Relaxed structures: amorphous SiO2/HfO2 with an oxide layer of 50% Eu and 50% Lu

Each slab has the added oxide between SiO2 below and HfO2 above. Learned potentials melted, quenched and relaxed it. DFT then relaxed only its middle, for up to 12 steps.

A slab (Eu4Hf24Lu4O108Si24), relaxed in r2SCAN:
164
Lattice="10.5 0 0 0 10.5 0 0 0 29" pbc="T T F"
O 7.549 8.555 5.212
O 10.416 8.448 5.349
O 9.002 6.321 5.393
O 5.518 10.246 5.556
O 6.22 2.295 5.744
Si 8.935 7.883 5.753
O 3.552 1.296 5.853
O 8.865 1.651 5.937
O 2.024 6.709 6.006
O 2.268 9.375 5.965
O 0.997 1.225 6.082
Si 5.123 1.172 6.234
O 8.237 4.099 6.203
O 0.493 4.634 6.152
Si 1.264 8.144 6.253
Si 6.49 9.203 6.291
Si 9.44 5.14 6.422
Si 2.34 0.419 6.488
Si 7.66 2.62 6.456
Si 10.136 1.412 6.907
Si 1.809 5.321 6.872
O 5.609 8.139 7.146
O 3.163 4.462 7.174
O 7.305 10.165 7.339
O 8.773 8.165 7.362
O 9.89 0.076 7.785
O 0.75 8.021 7.802
O 5.156 1.197 7.872
O 10.246 2.674 7.935
O 9.471 5.821 7.899
O 2.434 0.303 8.098
O 7.465 2.416 8.06
Si 8.641 9.618 8.064
O 1.423 5.681 8.425
O 5.323 3.706 8.572
Si 4.047 4.688 8.566
O 4.529 6.225 8.578
Si 0.167 6.698 8.598
Si 5.025 7.752 8.622
Si 6.013 2.256 8.769
O 3.753 8.69 9.039
Si 2.832 9.941 9.425
O 8.457 9.294 9.608
Si 10.181 2.702 9.652
O 6.109 8.082 9.778
O 3.214 4.471 9.872
O 10.292 6.937 10.096
O 1.248 2.748 10.21
O 9.342 1.489 10.269
O 5.942 1.796 10.337
O 1.569 9.398 10.302
O 9.508 4.053 10.355
O 3.739 0.302 10.466
Si 7.341 8.691 10.605
Si 2.427 3.578 10.925
Si 4.598 1.393 11.272
O 7.993 7.42 11.415
O 3.623 2.655 11.547
Si 9.557 7.045 11.494
O 7.193 9.803 11.735
Si 1.339 8.749 11.781
Si 9.015 4.193 11.936
O 2.062 7.287 11.865
Eu 8.032 1.415 12.015
O 7.401 3.919 12.074
O 2.008 4.628 12.07
O 10.243 8.406 12.101
O 9.579 5.7 12.392
O 5.141 0.916 12.693
Si 2.534 6.006 12.759
O 4.207 6.115 12.78
O 9.583 3.026 12.898
O 1.904 9.703 12.928
Lu 5.763 3.927 13.627
O 6.186 7.992 13.609
Lu 8.106 8.948 13.623
Lu 3.871 9.865 13.619
O 8.84 0.391 13.882
Si 5.042 6.949 14.025
O 1.966 5.958 14.259
O 3.914 7.944 14.688
O 9.618 8.171 14.73
O 6.933 2.787 14.877
O 4.342 3.128 14.855
O 5.477 5.637 14.862
Eu 9.213 2.473 15.139
Eu 0.53 9.953 15.331
O 2.952 10.215 15.32
Lu 0.125 6.448 15.38
O 9.693 4.556 15.726
O 0.669 1.647 15.842
Eu 3.36 4.866 15.992
Hf 5.595 2.234 16.328
O 1.341 7.987 16.505
Hf 3.211 8.654 16.593
O 6.353 0.447 16.699
O 1.364 5.495 16.909
O 4.094 6.776 17.139
O 9.913 10.356 17.281
O 4.021 3.213 17.434
O 9.721 6.621 17.49
O 6.612 3.072 17.733
Hf 10.199 4.456 17.688
O 4.483 9.669 17.701
O 2.008 10.24 17.687
O 9.352 2.61 17.75
Hf 0.908 1.421 17.872
O 1.341 3.365 18.232
Hf 1.248 6.873 18.458
Hf 6.297 10.03 18.511
O 7.829 8.558 18.746
O 8.237 4.833 18.912
O 2.737 8.128 19.025
Hf 7.885 2.816 19.085
O 2.646 5.465 19.12
Hf 4.317 6.62 19.135
Hf 9.35 9.969 19.077
O 7.774 0.775 19.187
Hf 3.226 3.479 19.195
Hf 8.75 6.732 19.198
Hf 3.334 10.238 19.258
O 2.566 1.552 19.354
O 0.076 5.458 19.506
O 5.145 0.852 19.567
O 5.053 4.796 19.65
O 10.388 8.183 19.58
O 10.462 1.058 19.659
O 5.346 8.319 19.662
O 3.924 3.046 21.25
O 9.176 3.049 21.24
O 3.926 6.543 21.249
O 9.177 6.542 21.239
O 3.929 10.043 21.248
O 9.18 10.041 21.239
O 1.204 3.037 21.441
O 6.451 3.042 21.445
O 1.204 6.537 21.444
O 6.453 6.54 21.445
O 1.207 10.038 21.438
O 6.454 10.04 21.44
Hf 0.094 1.287 21.724
Hf 5.341 1.29 21.733
Hf 0.091 4.788 21.727
Hf 5.339 4.792 21.735
Hf 0.094 8.287 21.724
Hf 5.342 8.291 21.733
Hf 2.675 3.037 22.834
Hf 7.929 3.041 22.827
Hf 2.676 6.537 22.834
Hf 7.93 6.539 22.828
Hf 2.676 10.037 22.831
Hf 7.93 10.039 22.825
O 3.972 1.29 23.205
O 9.224 1.293 23.193
O 3.97 4.792 23.208
O 9.223 4.793 23.201
O 3.972 8.289 23.204
O 9.224 8.289 23.196
O 1.53 1.285 23.255
O 6.785 1.29 23.255
O 1.529 4.785 23.256
O 6.782 4.79 23.258
O 1.53 8.289 23.255
O 6.784 8.292 23.256

A slab (Eu4Hf24Lu4O108Si24), relaxed in r2SCAN:
164
Lattice="10.5 0 0 0 10.5 0 0 0 29" pbc="T T F"
O 6.747 2.186 5.246
O 5.884 4.93 5.16
O 7.482 9.965 5.312
O 4.007 6.961 5.444
O 6.456 7.503 5.458
O 4.28 2.982 5.609
O 2.395 1.121 5.728
O 2.08 8.963 5.652
Si 5.82 3.424 5.816
O 1.711 3.65 5.812
O 1.597 6.34 5.782
Si 5.43 6.338 5.887
Si 7.099 0.85 6.112
Si 2.645 7.499 6.134
Si 7.484 8.54 6.124
Si 2.865 2.581 6.249
O 9.919 5.189 6.231
O 8.898 7.745 6.171
Si 1.023 4.974 6.423
Si 1.762 10.338 6.483
O 0.201 0.15 6.812
O 5.765 0.5 7.012
O 8.332 1.097 7.132
Si 9.241 6.435 7.061
O 6.34 3.605 7.357
O 5.428 6.012 7.503
O 2.886 7.628 7.738
O 7.07 8.876 7.672
O 3.097 2.569 7.848
O 7.943 5.783 7.752
Si 9.657 0.679 7.943
O 2.472 10.2 7.927
O 1.308 4.886 8.025
Si 6.574 5.019 8.139
O 10.321 6.966 8.182
Si 6.027 9.979 8.263
O 10.076 2.051 8.737
Si 3.154 8.936 8.66
O 4.735 9.194 8.79
Si 0.432 5.705 9.155
O 9.425 10.253 9.271
O 6.468 0.477 9.476
Si 3.127 2.675 9.459
O 6.451 4.789 9.733
O 10.052 4.449 9.814
O 3.933 1.343 9.988
Si 0.036 2.899 9.992
O 4.02 3.925 9.979
O 1.659 2.827 10.127
O 2.681 8.702 10.169
O 1.054 6.382 10.465
Si 5.438 1.103 10.566
Si 9.899 0.3 10.754
Si 5.411 4.117 10.816
O 0.98 10.498 10.885
O 9.774 1.93 11.085
O 5.926 2.551 11.193
Si 1.961 9.359 11.451
O 5.45 0.064 11.782
O 9.096 9.943 11.879
Si 0.649 6.695 12.031
O 5.282 4.904 12.191
O 1.114 8.242 12.246
O 9.653 6.424 12.494
O 2.989 10.014 12.525
O 4.761 8.078 12.808
Si 4.584 9.662 12.841
O 1.723 5.827 12.961
Si 9.253 10.373 13.436
O 10.466 1.036 13.501
O 7.98 3.594 13.463
Lu 7.982 5.648 13.601
Lu 4.339 6.244 13.714
O 8.031 0.803 13.888
Eu 6.254 2.11 13.95
O 5.028 10.372 14.225
O 0.231 4.001 14.32
Si 1.384 5.1 14.407
O 9.793 9.324 14.54
Hf 9.352 2.553 14.571
O 6.121 5.929 14.659
O 2.889 4.595 14.862
Hf 1.058 0.433 15.12
O 2.809 1.222 15.249
O 8.604 6.241 15.487
O 1.054 6.269 15.506
O 3.694 7.291 15.58
O 7.784 2.486 15.78
O 5.237 2.717 15.849
Lu 9.98 7.707 15.999
O 0.018 1.694 16.061
Eu 4.055 9.675 16.081
O 1.551 9.356 16.23
Lu 3.236 3.021 16.289
Eu 6.694 6.155 16.766
Hf 2.612 6.331 16.934
O 5.852 0.236 16.953
Hf 6.581 2.22 17.3
O 1.816 4.218 17.441
O 4.195 5.087 17.515
O 8.395 8.186 17.488
O 2.987 0.445 17.869
O 7.205 4.18 17.858
O 0.703 7.517 17.869
O 8.066 0.844 17.995
O 5.778 7.915 17.955
O 3.197 7.903 18.122
Hf 6.982 9.552 18.15
Hf 1.644 9.306 18.273
O 4.92 2.532 18.732
O 10.037 5.343 19.005
O 10.478 9.944 19.105
Hf 1.045 4.079 19.22
O 10.061 2.707 19.347
Hf 8.397 4.259 19.43
Hf 4.167 4.483 19.438
Eu 9.483 7.606 19.449
Hf 3.919 0.913 19.521
O 5.302 9.914 19.459
Hf 9.177 0.913 19.606
Hf 4.546 8.007 19.607
O 2.396 5.537 19.792
O 2.591 2.664 19.915
O 4.99 6.119 19.91
O 7.968 9.562 19.942
O 7.644 2.451 19.996
O 7.782 6.073 19.965
O 2.765 9.554 20.001
O 0.837 0.803 21.531
O 6.088 0.8 21.533
O 0.833 4.29 21.541
O 6.084 4.29 21.535
O 0.835 7.789 21.53
O 6.086 7.79 21.528
O 3.361 0.793 21.721
O 8.612 0.797 21.729
O 3.358 4.289 21.735
O 8.609 4.293 21.738
O 3.357 7.787 21.719
O 8.609 7.795 21.726
Hf 2.242 2.54 22.021
Hf 7.493 2.544 22.023
Hf 2.241 6.037 22.02
Hf 7.494 6.043 22.017
Hf 2.246 9.541 22.008
Hf 7.496 9.545 22.016
Hf 4.827 0.79 23.112
Hf 10.081 0.794 23.115
Hf 4.829 4.288 23.117
Hf 10.077 4.293 23.124
Hf 4.826 7.788 23.107
Hf 10.078 7.793 23.113
O 0.869 2.54 23.494
O 3.678 2.536 23.547
O 6.117 2.542 23.492
O 0.868 6.045 23.491
O 3.679 6.043 23.543
O 6.117 6.042 23.484
O 8.928 6.048 23.546
O 0.869 9.545 23.475
O 3.679 9.538 23.533
O 6.117 9.541 23.48
O 8.93 9.544 23.544
O 8.93 2.543 23.551

A slab (Eu4Hf24Lu4O108Si24), relaxed in r2SCAN:
164
Lattice="10.5 0 0 0 10.5 0 0 0 29" pbc="T T F"
O 0.84 8.941 5.102
O 9.098 7.178 5.344
O 5.346 7.885 5.421
O 3.725 9.862 5.365
O 8.989 4.465 5.606
O 6.382 10.398 5.556
O 1.665 0.791 5.669
O 8.192 1.866 5.761
O 2.261 3.598 5.833
O 4.191 5.452 5.797
O 6.791 5.821 5.822
Si 2.143 9.735 5.806
Si 9.937 8.491 5.881
Si 5.168 9.394 5.989
O 8.937 9.77 5.97
Si 8.383 5.905 6.091
Si 5.375 6.476 6.219
Si 7.77 0.373 6.269
Si 1.586 2.216 6.431
Si 9.028 3.075 6.458
O 0.037 2.566 6.637
Si 2.922 4.879 6.625
O 1.899 6.135 6.864
O 2.336 8.826 7.167
O 10.449 7.977 7.335
Si 1.474 7.513 7.644
O 5.347 9.317 7.617
O 8.534 5.994 7.716
O 2.355 1.893 7.817
O 5.153 6.781 7.817
O 7.542 0.557 7.865
O 8.458 3.424 7.956
O 3.437 4.273 8.056
Si 5.214 8.133 8.732
Si 8.52 4.809 8.826
Si 2.932 2.97 8.871
O 1.51 6.921 9.154
Si 7.371 10.073 9.215
O 4.319 2.32 9.447
O 6.676 8.549 9.383
O 9.967 5.107 9.575
O 3.859 8.271 9.619
O 1.232 9.507 9.782
O 8.902 9.834 9.758
O 7.402 4.942 9.959
O 6.293 0.492 10.052
O 1.874 3.262 10.073
Si 0.427 6.276 10.193
Si 4.85 1.135 10.415
Si 2.748 9.234 10.395
Si 10.247 9.231 10.54
O 3.595 0.112 10.554
O 10.095 7.588 10.694
O 1.3 5.49 11.342
Si 7.13 5.261 11.539
Si 1.748 3.932 11.569
O 6.646 6.83 11.685
O 5.746 4.452 11.807
O 5.111 1.82 11.862
O 2.374 8.613 11.853
O 10.276 9.967 11.962
O 3.255 3.687 12.208
Si 4.846 3.306 12.426
O 8.293 4.788 12.53
O 0.843 3.277 12.745
O 4.658 8.511 12.798
Si 6.11 7.764 12.89
O 7.081 9.056 13.177
Si 3.134 8.861 13.26
Eu 8.886 10.325 13.502
Lu 9.492 3.781 13.919
O 4.99 3.225 14.018
O 2.825 10.317 13.953
O 8.527 1.906 14.333
O 6.022 6.911 14.281
Eu 2.706 2.624 14.472
O 2.655 7.974 14.563
O 3.017 4.735 14.98
Lu 5.103 5.098 15.189
O 8.875 8.998 15.25
Lu 6.639 8.969 15.345
O 0.679 2.93 15.567
O 10.427 6.127 15.71
O 8.486 4.131 15.787
Lu 2.091 6.373 15.927
Hf 2.571 9.65 15.963
O 6.527 0.538 16.091
O 3.484 1.057 16.142
Hf 7.598 2.401 16.137
O 4.651 9.104 16.344
O 0.864 0.329 16.488
O 5.818 3.578 16.514
Hf 9.496 7.72 16.614
O 4.271 6.384 16.697
Si 0.458 1.847 16.762
O 1.049 8.344 16.798
O 7.197 7.737 16.888
O 9.393 2.016 17.245
Hf 4.943 0.459 17.347
Eu 10.211 4.532 17.401
Hf 5.484 7.397 17.833
O 1.649 5.667 17.897
O 1.311 2.427 18.049
O 2.977 9.786 18.13
O 7.043 2.199 18.167
O 9.165 6.339 18.187
O 9.137 8.949 18.281
O 6.361 5.614 18.369
Hf 5.6 3.665 18.515
Eu 0.634 9.791 18.749
O 4.369 1.88 18.75
O 5.568 9.438 18.822
O 3.848 4.303 19.234
O 9.181 4.019 19.372
O 4.194 7.25 19.464
Hf 2.61 2.498 19.588
Hf 7.959 5.7 19.6
Hf 2.592 5.857 19.567
Hf 7.77 9.509 19.635
O 9.397 0.501 19.721
Hf 8.373 2.187 19.684
Hf 3.606 9.102 19.843
O 7.172 7.616 20.113
O 1.809 7.893 20.06
O 1.948 0.623 20.175
O 6.9 0.714 20.236
O 6.799 3.96 20.179
O 1.573 4.168 20.223
O 2.891 2.391 21.783
O 8.139 2.402 21.774
O 2.893 5.897 21.781
O 8.143 5.888 21.774
O 2.889 9.393 21.782
O 8.137 9.39 21.773
O 0.365 2.395 21.968
O 5.613 2.395 21.969
O 0.368 5.896 21.973
O 5.616 5.894 21.967
O 0.363 9.395 21.968
O 5.612 9.395 21.97
Hf 1.482 0.645 22.264
Hf 6.729 0.645 22.257
Hf 1.485 4.145 22.265
Hf 6.736 4.145 22.26
Hf 1.484 7.646 22.266
Hf 6.731 7.645 22.256
Hf 4.15 2.393 23.364
Hf 9.397 2.394 23.358
Hf 4.153 5.893 23.363
Hf 9.397 5.892 23.36
Hf 4.147 9.393 23.365
Hf 9.396 9.393 23.357
O 2.856 0.643 23.736
O 8.106 0.646 23.722
O 2.861 4.146 23.735
O 8.108 4.146 23.735
O 2.859 7.646 23.738
O 8.107 7.642 23.726
O 0.046 0.644 23.786
O 5.299 0.644 23.789
O 0.05 4.143 23.788
O 5.303 4.144 23.787
O 0.047 7.646 23.79
O 5.301 7.643 23.786

A slab (Eu4Hf24Lu4O108Si24), relaxed in r2SCAN:
164
Lattice="10.5 0 0 0 10.5 0 0 0 29" pbc="T T F"
O 9.739 0.756 5.326
O 1.187 9.284 5.456
O 8.251 6.157 5.737
O 9.006 8.667 5.654
O 8.738 3.546 5.753
Si 10.173 9.781 5.912
O 2.245 6.961 6.113
O 3.973 8.956 6.055
O 6.047 0.08 6.171
Si 9.345 2.083 6.237
O 5.645 2.652 6.262
O 3.972 4.904 6.262
O 6.487 8.022 6.324
Si 2.411 8.58 6.327
Si 8.047 7.609 6.451
Si 8.325 4.835 6.674
Si 5.438 9.182 6.73
O 3.032 2.526 6.78
O 0.265 2.458 6.903
Si 4.377 3.445 6.894
Si 6.451 1.424 6.974
Si 2.793 5.747 7.041
O 8.058 1.578 7.097
Si 1.647 2.975 7.535
O 1.712 4.614 7.513
O 6.914 4.845 7.521
O 10.213 9.863 7.533
O 9.506 5.06 7.787
O 2.159 9.079 7.863
O 8.411 7.379 8.06
O 3.34 6.514 8.353
O 5.422 9.258 8.373
O 5.941 1.275 8.507
O 4.755 3.789 8.454
O 0.404 7.352 8.456
Si 0.667 8.96 8.477
Si 9.608 6.411 8.685
Si 6.05 4.673 8.902
O 1.731 2.239 8.964
Si 5.779 10.438 9.409
O 5.501 6.109 9.601
Si 3.958 6.552 9.826
O 0.594 9.42 10.011
O 7.047 4.213 10.056
O 9.497 6.029 10.232
O 7.057 9.926 10.261
O 4.503 0.012 10.418
Si 1.396 2.495 10.526
O 3.557 7.965 10.532
O 0.312 3.71 10.654
O 3.341 5.499 10.92
O 9.202 0.433 11.111
O 1.073 1.139 11.308
O 6.717 1.668 11.259
O 2.723 2.966 11.3
Si 10.276 5.092 11.31
Si 0.162 10.295 11.317
Si 4.15 9.267 11.374
Si 7.645 0.319 11.505
O 5.084 3.74 11.802
Si 3.526 4.207 11.854
Lu 7.072 4.889 12.006
O 0.839 5.957 12.15
O 5.489 8.646 12.079
Si 5.848 2.387 12.418
O 9.111 4.798 12.423
O 3.061 9.633 12.478
O 0.342 9.313 12.595
Lu 1.91 7.745 12.811
O 7.575 10.476 13.07
O 4.953 1.438 13.306
O 6.706 6.597 13.327
O 6.921 3.163 13.362
O 3.167 4.422 13.417
Si 5.465 7.664 13.363
O 3.947 7.062 13.541
Lu 9.965 5.623 14.185
Eu 3.245 0.574 14.433
O 0.614 7.263 14.432
O 0.913 0.872 14.597
O 0.763 4.081 14.592
Eu 7.18 1.225 14.828
Si 2.403 4.123 14.792
O 5.661 8.477 14.794
Eu 0.169 9.356 15.004
O 2.451 9.08 15.104
O 8.931 2.513 15.376
O 2.62 2.691 15.489
Hf 0.278 2.325 15.693
Eu 3.731 7.498 15.824
Lu 7.337 7.731 15.798
O 8.546 9.87 15.807
O 2.622 5.347 15.865
O 5.114 0.637 15.973
O 8.838 6.052 16.025
O 5.883 6.447 16.649
O 10.496 1.208 17.426
O 0.327 3.767 17.489
O 10.418 8.95 17.489
O 7.324 1.186 17.587
O 4.133 9.031 17.581
O 7.089 8.97 17.634
Hf 5.577 10.475 17.691
O 3.875 3.858 17.794
O 7.25 4.179 17.832
Hf 2.074 4.959 17.829
Hf 9.158 5.129 17.796
Hf 8.978 10.422 17.784
Hf 5.424 5.183 18.078
O 3.402 6.439 18.15
O 0.553 6.21 18.264
O 8.666 6.706 18.889
O 5.297 1.449 19.052
Hf 0.139 7.968 19.129
O 2.046 1.516 19.244
Hf 0.234 2.4 19.172
Hf 7.29 2.585 19.163
Hf 3.864 8.048 19.248
Hf 3.679 2.577 19.341
O 8.991 1.385 19.445
O 5.617 6.688 19.404
Hf 7.178 7.936 19.351
O 9.094 3.91 19.596
O 2.015 4.053 19.686
O 1.979 8.703 19.652
O 8.957 9.193 19.663
O 5.561 3.901 19.778
O 5.538 9.268 19.756
O 0.242 2.777 21.356
O 3.767 2.778 21.359
O 7.255 2.775 21.362
O 0.257 8.028 21.354
O 3.777 8.029 21.352
O 7.267 8.026 21.357
O 0.258 0.055 21.547
O 3.763 0.057 21.545
O 7.261 0.057 21.554
O 0.26 5.303 21.554
O 3.765 5.304 21.555
O 7.261 5.306 21.56
Hf 2.01 4.197 21.839
Hf 5.513 4.191 21.848
Hf 9.007 4.19 21.845
Hf 2.011 9.446 21.832
Hf 5.513 9.442 21.836
Hf 9.009 9.441 21.838
Hf 0.254 1.528 22.939
Hf 3.759 1.527 22.94
Hf 7.257 1.528 22.947
Hf 0.263 6.78 22.94
Hf 3.768 6.782 22.94
Hf 7.266 6.782 22.947
O 2.002 2.827 23.306
O 5.507 2.825 23.325
O 9.001 2.825 23.323
O 2.018 8.08 23.303
O 5.518 8.078 23.315
O 9.014 8.077 23.317
O 2.008 0.387 23.357
O 5.505 0.382 23.363
O 9.01 0.382 23.365
O 2.014 5.64 23.363
O 5.512 5.636 23.371
O 9.016 5.635 23.369

A slab (Eu4Hf24Lu4O108Si24), relaxed in r2SCAN:
164
Lattice="10.5 0 0 0 10.5 0 0 0 29" pbc="T T F"
O 8.508 2.124 5.237
O 8 7.351 5.248
O 0.157 7.94 5.205
O 2.84 7.321 5.287
O 0.565 1.267 5.392
O 2.162 9.77 5.401
O 5.884 2.443 5.477
O 5.411 6.386 5.452
O 3.276 1.653 5.608
O 7.429 4.682 5.605
O 9.048 9.944 5.603
Si 1.643 8.293 5.784
Si 9.534 1 5.87
Si 7.337 3.072 5.911
Si 6.974 6.236 5.924
Si 9.2 8.319 5.854
Si 1.981 0.748 6.017
Si 3.934 6.487 6.146
Si 4.66 1.943 6.426
O 3.195 5.057 6.372
O 4.979 0.571 7.242
O 1.437 8.235 7.381
O 9.583 1.3 7.473
O 7.467 2.858 7.519
O 4.41 3.12 7.516
O 7.012 6.582 7.525
O 9.196 7.953 7.457
O 4.149 7.168 7.588
O 1.915 0.639 7.662
Si 3.121 4.091 7.659
O 1.792 3.168 7.791
O 7.395 0.229 8.089
Si 8.22 1.629 8.277
Si 5.835 0.018 8.495
Si 8.152 7.243 8.485
Si 1.863 1.843 8.754
O 5.398 9.028 8.914
O 3.243 4.915 9.038
Si 4.389 7.764 9.049
Si 1.415 7.979 8.962
O 8.882 5.919 9.129
O 0.97 6.452 9.318
O 2.918 8.256 9.584
O 0.329 8.99 9.626
O 3.205 1.788 9.653
O 8.065 8.343 9.671
O 5.615 1.05 9.768
O 8.389 1.833 9.849
O 0.68 2.035 9.856
O 5.005 6.561 9.966
Si 10.155 5.929 10.15
Si 4.191 5.172 10.323
Si 4.588 2.103 10.451
O 4.989 3.711 10.476
Si 9.474 8.668 10.494
O 10.38 4.466 10.795
Si 0.418 2.954 11.216
O 9.835 7.2 11.166
O 9.152 10.062 11.235
Si 8.595 1.095 11.28
O 3.432 5.419 11.722
O 4.283 1.787 12.023
O 9.677 2.143 12.014
O 1.698 3.049 12.141
O 7.345 1.123 12.276
Lu 3.258 10.485 12.599
O 4.424 8.75 12.693
O 1.225 10.37 12.684
Lu 3.46 3.675 13.007
O 9.57 8.158 13.601
O 7.344 6.469 13.741
Eu 3.439 6.879 13.665
O 5.106 5.032 13.88
Lu 8.084 1.831 14.032
Hf 0.298 9.651 14.172
Lu 5.665 9.256 14.313
O 7.531 3.847 14.413
O 2.363 5.003 14.423
Si 6.568 5.205 14.527
Si 8.502 7.388 14.482
O 1.833 8.34 14.539
O 3.925 0.102 14.604
O 9.052 0.072 14.668
O 6.43 0.765 15.194
O 3.454 2.866 15.209
O 7.533 8.536 15.267
O 4.385 8.05 15.407
O 0.831 3.27 15.734
Si 2.291 4.009 15.696
O 9.186 6.525 15.671
O 1.118 0.104 15.903
Hf 2.854 9.243 16.035
Hf 4.646 1.482 16.058
O 6.684 5.513 16.134
Eu 8.871 4.388 16.343
O 8.883 1.791 16.436
Hf 7.981 10.443 16.456
Hf 0.448 1.768 17.1
O 2.67 4.66 17.127
O 3.723 0.201 17.18
Eu 7.534 7.329 17.325
O 5.792 2.413 17.416
O 6.38 9.454 17.485
O 9.106 9.186 17.556
O 2.354 8.468 17.811
O 10.033 3.452 18.003
O 2.235 2.238 18.129
O 8.61 5.649 18.283
O 0.303 0.613 18.779
Hf 2.486 4.068 19.044
O 6.044 6.999 18.992
O 7.757 0.673 19.095
Eu 2.625 0.207 19.234
Hf 6.263 1.988 19.242
O 1.045 5.788 19.182
O 3.717 5.82 19.422
Hf 2.322 7.367 19.407
Hf 5.897 9.263 19.379
Hf 9.432 9.847 19.413
O 4.903 0.577 19.522
Hf 9.846 4.714 19.466
Hf 5.628 5.229 19.632
O 4.416 3.427 19.844
O 7.319 3.669 19.877
O 0.717 8.629 19.99
O 4.002 8.6 19.976
O 7.766 8.672 20.005
O 0.841 3.417 20.099
O 2.451 4.734 21.602
O 5.949 4.74 21.6
O 9.45 4.735 21.597
O 2.452 9.982 21.601
O 5.95 9.989 21.598
O 9.447 9.985 21.598
O 2.449 2.205 21.794
O 5.949 2.212 21.792
O 9.45 2.208 21.794
O 2.449 7.455 21.795
O 5.949 7.463 21.799
O 9.45 7.457 21.789
Hf 0.701 3.322 22.083
Hf 4.199 3.325 22.083
Hf 7.7 3.326 22.081
Hf 0.7 8.571 22.081
Hf 4.198 8.574 22.085
Hf 7.7 8.576 22.081
Hf 2.449 0.736 23.185
Hf 5.949 0.739 23.182
Hf 9.448 0.737 23.183
Hf 2.449 5.985 23.187
Hf 5.949 5.989 23.186
Hf 9.449 5.988 23.181
O 0.699 1.883 23.613
O 4.199 1.885 23.609
O 7.698 1.886 23.607
O 0.699 4.692 23.555
O 4.2 4.693 23.558
O 7.7 4.694 23.555
O 0.696 7.134 23.61
O 4.197 7.135 23.613
O 7.702 7.136 23.608
O 0.698 9.941 23.552
O 4.2 9.943 23.558
O 7.699 9.944 23.556

A slab (Eu4Hf24Lu4O108Si24), relaxed in r2SCAN:
164
Lattice="10.5 0 0 0 10.5 0 0 0 30" pbc="T T F"
O 2.934 7.616 5.46
O 2.021 5.082 5.613
O 2.283 10.496 5.828
O 10.009 3.853 5.979
O 4.697 5.555 6.018
Si 3.159 6.142 6.144
O 1.854 2.555 6.233
O 7.084 4.106 6.234
Si 2.674 8.983 6.341
Si 1.091 3.98 6.412
O 6.705 0.15 6.592
Si 2.622 1.268 6.811
O 4.266 1.364 6.799
Si 8.585 3.684 6.825
O 9.384 10.019 6.788
Si 6.032 5.204 6.908
O 4.204 9.258 6.919
Si 5.177 0.056 7.198
O 8.49 2.088 7.169
O 6.965 6.523 7.161
O 1.292 8.655 7.173
Si 8.154 0.487 7.319
O 9.471 7.399 7.391
Si 10.236 8.835 7.584
O 2.877 6.383 7.731
O 1.141 4.42 7.978
O 8.774 4.814 8.005
Si 8.352 6.4 8.024
O 2.164 1.002 8.371
O 5.543 4.683 8.381
Si 2.068 5.465 8.794
O 5.476 10.496 8.761
O 8.065 0.122 8.898
O 10.206 9.215 9.165
O 6.748 2.517 9.281
O 3.222 4.554 9.444
O 8.139 6.8 9.568
Si 6.053 3.918 9.737
O 1.27 6.354 9.784
Si 2.165 0.956 10.01
Si 7.425 1.192 10.028
Si 4.995 10.175 10.271
O 3.487 0.15 10.475
O 2.335 2.442 10.627
O 0.829 0.331 10.683
Si 0 9.381 10.747
Si 3.246 3.78 10.833
O 7.046 4.772 10.756
O 4.906 3.454 10.889
Si 8.318 5.851 10.867
O 5.072 8.677 10.909
O 6.171 0.588 10.995
O 9.707 5.07 10.984
O 8.317 1.831 11.2
O 8.995 9.452 11.482
O 0.754 8.266 11.602
Lu 1.006 6.207 11.767
O 2.631 4.641 12.015
Eu 9.966 3.097 12.124
O 8.297 6.878 12.143
Si 5.206 8.499 12.539
Si 8.326 8.458 12.589
Eu 6.49 2.452 12.818
O 6.761 8.753 12.882
O 0.943 2.098 13.226
O 4.393 9.747 13.202
O 4.537 7.218 13.257
O 0.261 5.024 13.408
O 8.355 3.371 13.572
O 3.981 1.772 13.762
O 9.018 8.691 14.039
Si 4.652 0.407 14.315
Hf 2.28 2.712 14.386
O 6.064 3.901 14.449
O 6.238 0.78 14.472
O 1.119 9.296 14.527
Lu 4.847 5.569 14.579
O 3.155 4.418 14.808
Si 0.243 5.334 14.971
Si 10.136 9.321 15.078
Eu 2.838 8.15 15.157
Hf 7.807 4.212 15.374
O 9.206 5.759 15.415
O 1.332 6.446 15.414
O 9.634 0.276 15.628
O 3.976 10.254 15.633
O 0.603 3.932 15.796
O 6.653 6.149 15.873
O 1.907 1.715 16.075
Lu 7.639 0.605 16.152
O 8.409 2.541 16.184
O 4.157 6.428 16.387
O 9.919 8.33 16.393
Hf 8.221 7.088 16.875
Lu 10.377 2.098 17.02
Eu 2.481 4.955 16.955
O 2.142 8.929 17.146
Hf 2.732 0.343 17.215
O 7.536 9.064 17.265
O 4.538 3.908 17.383
O 7.734 4.758 17.521
Hf 5.65 5.514 17.775
O 8.152 0.845 18.209
O 4.26 1.054 18.165
O 9.668 6.611 18.191
Hf 0.521 8.195 18.19
O 1.098 0.636 18.434
O 1.724 6.57 18.412
O 10.225 3.471 18.649
O 2.328 3.418 18.652
O 7.103 6.865 18.707
Si 8.067 9.808 18.681
Hf 4.199 2.758 19.098
Hf 9.038 4.941 19.112
O 4.584 6.659 19.063
O 9.506 9.261 19.182
O 5.752 4.068 19.535
O 1.47 8.733 19.936
O 6.95 9.573 19.913
Hf 2.746 6.987 20.02
Hf 1.195 3.57 20.305
Hf 6.026 7.489 20.316
Hf 1.15 0.228 20.442
O 2.624 1.794 20.565
O 2.99 5.088 20.565
O 4.075 8.434 20.617
O 0.026 5.167 20.662
O 5.213 1.746 20.764
O 10.473 1.853 20.847
O 8.106 4.63 20.81
Hf 6.386 3.824 21.407
Hf 6.422 0.274 21.549
O 5.555 5.892 21.547
O 7.453 2.095 21.796
O 7.955 7.166 21.798
O 5.966 8.535 22.117
O 2.439 10.343 22.116
O 2.074 3.699 22.241
O 10.45 10.318 22.239
O 2.293 6.959 22.256
Hf 3.65 1.707 22.378
Hf 9.256 1.564 22.53
O 4.698 3.525 22.53
Hf 9.289 5.387 22.495
O 10.335 7.177 22.493
Hf 3.593 5.319 22.555
Hf 3.881 8.743 22.564
O 9.944 3.482 22.735
O 4.877 0.167 22.802
Hf 8.952 8.686 22.901
O 7.949 10.48 22.898
O 7.38 4.899 23.275
Hf 6.506 6.763 23.354
O 4.511 6.91 23.616
Hf 1.257 10.416 23.828
Hf 1.081 3.531 23.935
O 2.469 1.748 24.041
Hf 1.196 7.069 23.954
O 10.465 1.566 24.222
O 2.55 8.795 24.194
O 2.462 5.174 24.264
O 10.485 5.357 24.275
O 7.782 7.89 24.306
O 0.023 8.827 24.379
